Relaxed crystal structures

SrBi2O4 (C2/m), relaxed in HSE06:
{"group": "C2/m", "cell": {"a": 20.481, "b": 4.316, "c": 6.466, "beta": 98.67}, "sites": [["Sr", "4i", 0.7566, 0, 0.248], ["Bi", "4i", 0.9012, 0, 0.6523], ["Bi", "4i", 0.408, 0, 0.2242], ["O", "4i", 0.8027, 0, 0.6356], ["O", "4i", 0.3112, 0, 0.1076], ["O", "4i", 0.4059, 0, 0.5515], ["O", "4i", 0.8974, 0, 0.3207]]}

Bi2MgS4 (Fd-3m), relaxed in HSE06:
{"group": "Fd-3m", "origin": 2, "cell": {"a": 11.335}, "sites": [["Mg", "8a", 0.125, 0.125, 0.125], ["Bi", "16d", 0.5, 0.5, 0.5], ["S", "32e", 0.2522, 0.2522, 0.2522]]}

Bi2MgS4 (C2/m), relaxed in HSE06:
{"group": "C2/m", "cell": {"a": 12.763, "b": 3.908, "c": 15.218, "beta": 114.28}, "sites": [["Bi", "4i", 0.2259, 0, 0.3717], ["Bi", "4i", 0.3542, 0, 0.1332], ["Mg", "2a", 0, 0, 0], ["Mg", "2c", 0, 0, 0.5], ["S", "4i", 0.0084, 0, 0.1693], ["S", "4i", 0.1628, 0, 0.6733], ["S", "4i", 0.3449, 0, 0.9613], ["S", "4i", 0.3903, 0, 0.544]]}

CaBi2S4 (R-3m), relaxed in HSE06:
{"group": "R-3m", "cell": {"a": 4.03, "c": 41.183}, "sites": [["Ca", "3a", 0, 0, 0], ["Bi", "6c", 0, 0, 0.4189], ["S", "6c", 0, 0, 0.1194], ["S", "6c", 0, 0, 0.2939]]}

BaBi2S4 (C2/c), relaxed in r2SCAN:
{"group": "C2/c", "cell": {"a": 21.051, "b": 13.616, "c": 16.354, "beta": 124.43}, "sites": [["Ba", "8f", 0.0417, 0.1056, 0.41], ["Ba", "8f", 0.2263, 0.1951, 0.3476], ["Bi", "8f", 0.0556, 0.4212, 0.4486], ["Bi", "8f", 0.1002, 0.2766, 1.0305], ["Bi", "8f", 0.1149, 0.1369, 0.7186], ["Bi", "8f", 0.1875, 0.4872, 0.7591], ["S", "8f", 0.021, 0.1133, 0.9501], ["S", "8f", 0.0422, 0.3679, 0.5899], ["S", "8f", 0.0764, 0.2947, 0.1637], ["S", "8f", 0.1062, 0.0267, 0.2839], ["S", "8f", 0.1362, 0.2946, 0.4309], ["S", "8f", 0.1877, 0.0968, 0.6367], ["S", "8f", 0.1861, 0.5152, 0.6028], ["S", "8f", 0.2496, 0.1803, 0.1749]]}

Bi2MgS4 (C2/m), relaxed in HSE06:
{"group": "C2/m", "cell": {"a": 12.735, "b": 3.92, "c": 7.818, "beta": 107.6}, "sites": [["Mg", "2a", 0, 0, 0], ["Bi", "4i", 0.2445, 0, 0.7556], ["S", "4i", 0.1361, 0, 0.321], ["S", "4i", 0.3816, 0, 0.0755]]}

Bi2BeS4 (P21/c), relaxed in r2SCAN:
{"group": "P2_1/n", "cell": {"a": 8.241, "b": 13.842, "c": 5.961, "beta": 90.13}, "sites": [["Be", "4e", 0.3768, 0.1758, 0.7629], ["Bi", "4e", 0.1276, 0.0721, 0.2289], ["Bi", "4e", 0.6194, 0.068, 0.2574], ["S", "4e", 0.1648, 0.0968, 0.6556], ["S", "4e", 0.5941, 0.0994, 0.6818], ["S", "4e", 0.3645, 0.1837, 0.1188], ["S", "4e", 0.8814, 0.1833, 0.141]]}

MgSb2S4 (Pnma), relaxed in HSE06:
{"group": "Pnma", "cell": {"a": 11.596, "b": 3.81, "c": 14.829}, "sites": [["Mg", "4c", 0.3213, 0.25, 0.3361], ["Sb", "4c", 0.1464, 0.25, 0.0522], ["Sb", "4c", 0.0451, 0.75, 0.3802], ["S", "4c", 0.1976, 0.75, 0.2711], ["S", "4c", 0.4281, 0.25, 0.1816], ["S", "4c", 0.2239, 0.25, 0.4923], ["S", "4c", 0.455, 0.75, 0.4064]]}

BaBi2S4 (Pnma), relaxed in HSE06:
{"group": "Pnma", "cell": {"a": 12.541, "b": 4.111, "c": 14.825}, "sites": [["Ba", "4c", 0.2386, 0.25, 0.6664], ["Bi", "4c", 0.0785, 0.25, 0.4001], ["Bi", "4c", 0.062, 0.25, 0.8904], ["S", "4c", 0.378, 0.25, 0.0347], ["S", "4c", 0.2995, 0.25, 0.3315], ["S", "4c", 0.0902, 0.25, 0.0767], ["S", "4c", 0.9704, 0.25, 0.7153]]}

Bi2MgS4 (Pnma), relaxed in r2SCAN:
{"group": "Pnma", "cell": {"a": 13.663, "b": 8.151, "c": 6.706}, "sites": [["Bi", "4a", 0, 0, 0], ["Bi", "4c", 0.2381, 0.25, 0.4963], ["Mg", "4c", 0.4064, 0.25, 0.0816], ["S", "4c", 0.0685, 0.25, 0.2568], ["S", "4c", 0.4116, 0.25, 0.7226], ["S", "8d", 0.1714, 0.5222, 0.7623]]}

Bi2MgO4 (P42/mbc), relaxed in HSE06:
{"group": "P4_2/mbc", "cell": {"a": 8.57, "c": 6.199}, "sites": [["Mg", "4d", 0, 0.5, 0.25], ["Bi", "8h", 0.1706, 0.163, 0], ["O", "8g", 0.6738, 0.1738, 0.25], ["O", "8h", 0.0931, 0.6376, 0]]}
